Relaxed surfaces of TlY3N2 (P63/mmc)

Miller indices refer to the conventional cell with roughly a = 3.5 Å, c = 21.4 Å. A slab's termination, or an adsorbate's site, needn't be the most stable one. Unless it was free, the lattice is the bulk crystal's, which may come from another functional.

A (10-10) slab (12 N, 6 Tl and 18 Y atoms), relaxed in RPBE with the first 26 atoms held:
36
Lattice="3.5451 0 0 0 21.6815 0 0 0 27.5805" pbc="T T F"
Y 1.773 0 10.72
Tl 1.773 5.42 10.72
Y 1.773 10.841 10.72
Y 0 2.73 11.743
Y 0 8.111 11.743
N 0 12.318 11.743
N 0 20.204 11.743
N 1.773 1.477 12.767
N 1.773 9.363 12.767
Y 1.773 13.571 12.767
Y 1.773 18.951 12.767
Y 0 0 13.79
Tl 0 5.42 13.79
Y 0 10.841 13.79
Tl 0 16.261 13.79
Y 1.773 2.73 14.814
Y 1.773 8.111 14.814
N 1.773 12.318 14.814
N 1.773 20.204 14.814
N 0 1.477 15.837
N 0 9.363 15.837
Y 0 13.571 15.837
Y 0 18.951 15.837
Y 1.773 0 16.86
Y 1.773 10.841 16.86
Tl 1.773 16.261 16.86
Tl 0 5.42 7.729
Y 1.773 2.688 8.722
Y 1.773 8.153 8.722
N 0 1.493 9.706
N 0 9.348 9.706
N 0 12.334 17.875
N 0 20.188 17.875
Y 1.773 13.529 18.859
Y 1.773 18.993 18.859
Tl 0 16.261 19.851

A (10-10) slab (12 N, 6 Tl and 18 Y atoms), relaxed in RPBE with the first 28 atoms held:
36
Lattice="3.5451 0 0 0 21.6815 0 0 0 27.5805" pbc="T T F"
Tl 0 5.42 6.479
Y 1.773 2.688 7.472
Y 1.773 8.153 7.472
N 0 1.493 8.456
N 0 9.348 8.456
Y 1.773 0 9.47
Tl 1.773 5.42 9.47
Y 1.773 10.841 9.47
Y 0 2.73 10.493
Y 0 8.111 10.493
N 0 12.318 10.493
N 0 20.204 10.493
N 1.773 1.477 11.517
N 1.773 9.363 11.517
Y 1.773 13.571 11.517
Y 1.773 18.951 11.517
Y 0 0 12.54
Tl 0 5.42 12.54
Y 0 10.841 12.54
Tl 0 16.261 12.54
Y 1.773 2.73 13.564
Y 1.773 8.111 13.564
N 1.773 12.318 13.564
N 1.773 20.204 13.564
N 0 1.477 14.587
N 0 9.363 14.587
Y 0 13.571 14.587
Y 0 18.951 14.587
Y 1.773 0.017 15.473
Y 1.773 10.823 15.473
Tl 1.773 16.261 15.607
N 0 12.337 16.589
N 0 20.185 16.589
Y 1.773 13.477 17.58
Y 1.773 19.045 17.58
Tl 0 16.261 18.582

A (10-10) slab with H added as an adsorbate (1 H, 24 N, 12 Tl and 36 Y atoms), relaxed in RPBE with the first 56 atoms held:
73
Lattice="7.0901 0 0 0 21.6815 0 0 0 27.5805" pbc="T T F"
Tl 0 5.42 6.479
Tl 3.545 5.42 6.479
Y 1.773 2.688 7.472
Y 5.318 2.688 7.472
Y 1.773 8.153 7.472
Y 5.318 8.153 7.472
N 0 1.493 8.456
N 3.545 1.493 8.456
N 0 9.348 8.456
N 3.545 9.348 8.456
Y 1.773 0 9.47
Y 5.318 0 9.47
Tl 1.773 5.42 9.47
Tl 5.318 5.42 9.47
Y 1.773 10.841 9.47
Y 5.318 10.841 9.47
Y 0 2.73 10.493
Y 3.545 2.73 10.493
Y 0 8.111 10.493
Y 3.545 8.111 10.493
N 0 12.318 10.493
N 3.545 12.318 10.493
N 0 20.204 10.493
N 3.545 20.204 10.493
N 1.773 1.477 11.517
N 5.318 1.477 11.517
N 1.773 9.363 11.517
N 5.318 9.363 11.517
Y 1.773 13.571 11.517
Y 5.318 13.571 11.517
Y 1.773 18.951 11.517
Y 5.318 18.951 11.517
Y 0 0 12.54
Y 3.545 0 12.54
Tl 0 5.42 12.54
Tl 3.545 5.42 12.54
Y 0 10.841 12.54
Y 3.545 10.841 12.54
Tl 0 16.261 12.54
Tl 3.545 16.261 12.54
Y 1.773 2.73 13.564
Y 5.318 2.73 13.564
Y 1.773 8.111 13.564
Y 5.318 8.111 13.564
N 1.773 12.318 13.564
N 5.318 12.318 13.564
N 1.773 20.204 13.564
N 5.318 20.204 13.564
N 0 1.477 14.587
N 3.545 1.477 14.587
N 0 9.363 14.587
N 3.545 9.363 14.587
Y 0 13.571 14.587
Y 3.545 13.571 14.587
Y 0 18.951 14.587
Y 3.545 18.951 14.587
Y 1.779 0.013 15.484
Y 5.311 0.013 15.484
Y 1.769 10.817 15.467
Y 5.321 10.817 15.467
Tl 1.782 16.291 15.58
Tl 5.308 16.291 15.58
N 0 20.229 16.463
N 0 12.3 16.583
N 3.545 12.312 16.585
N 3.545 20.241 16.592
Y 1.775 13.435 17.575
Y 5.315 13.435 17.575
Y 1.683 19.123 17.672
Y 5.407 19.123 17.672
Tl 0 16.133 18.43
Tl 3.545 16.274 18.568
H 0 19.475 19.108

A (10-10) slab with H added as an adsorbate (1 H, 24 N, 12 Tl and 36 Y atoms), relaxed in RPBE with the first 56 atoms held:
73
Lattice="7.0901 0 0 0 21.6815 0 0 0 27.5805" pbc="T T F"
Tl 0 5.42 6.479
Tl 3.545 5.42 6.479
Y 1.773 2.688 7.472
Y 5.318 2.688 7.472
Y 1.773 8.153 7.472
Y 5.318 8.153 7.472
N 0 1.493 8.456
N 3.545 1.493 8.456
N 0 9.348 8.456
N 3.545 9.348 8.456
Y 1.773 0 9.47
Y 5.318 0 9.47
Tl 1.773 5.42 9.47
Tl 5.318 5.42 9.47
Y 1.773 10.841 9.47
Y 5.318 10.841 9.47
Y 0 2.73 10.493
Y 3.545 2.73 10.493
Y 0 8.111 10.493
Y 3.545 8.111 10.493
N 0 12.318 10.493
N 3.545 12.318 10.493
N 0 20.204 10.493
N 3.545 20.204 10.493
N 1.773 1.477 11.517
N 5.318 1.477 11.517
N 1.773 9.363 11.517
N 5.318 9.363 11.517
Y 1.773 13.571 11.517
Y 5.318 13.571 11.517
Y 1.773 18.951 11.517
Y 5.318 18.951 11.517
Y 0 0 12.54
Y 3.545 0 12.54
Tl 0 5.42 12.54
Tl 3.545 5.42 12.54
Y 0 10.841 12.54
Y 3.545 10.841 12.54
Tl 0 16.261 12.54
Tl 3.545 16.261 12.54
Y 1.773 2.73 13.564
Y 5.318 2.73 13.564
Y 1.773 8.111 13.564
Y 5.318 8.111 13.564
N 1.773 12.318 13.564
N 5.318 12.318 13.564
N 1.773 20.204 13.564
N 5.318 20.204 13.564
N 0 1.477 14.587
N 3.545 1.477 14.587
N 0 9.363 14.587
N 3.545 9.363 14.587
Y 0 13.571 14.587
Y 3.545 13.571 14.587
Y 0 18.951 14.587
Y 3.545 18.951 14.587
Y 1.773 0.035 15.476
Y 5.318 0.021 15.477
Y 1.773 10.821 15.472
Y 5.318 10.821 15.469
Tl 1.773 16.264 15.551
Tl 5.318 16.281 15.561
N 3.575 20.205 16.543
N 7.06 20.205 16.543
N 3.547 12.323 16.587
N 7.088 12.323 16.587
Y 1.773 13.47 17.567
Y 5.318 13.459 17.571
Y 5.318 19.114 17.604
Y 1.773 19.219 17.729
Tl 3.547 16.268 18.486
Tl 7.088 16.268 18.486
H 1.773 20.281 19.488
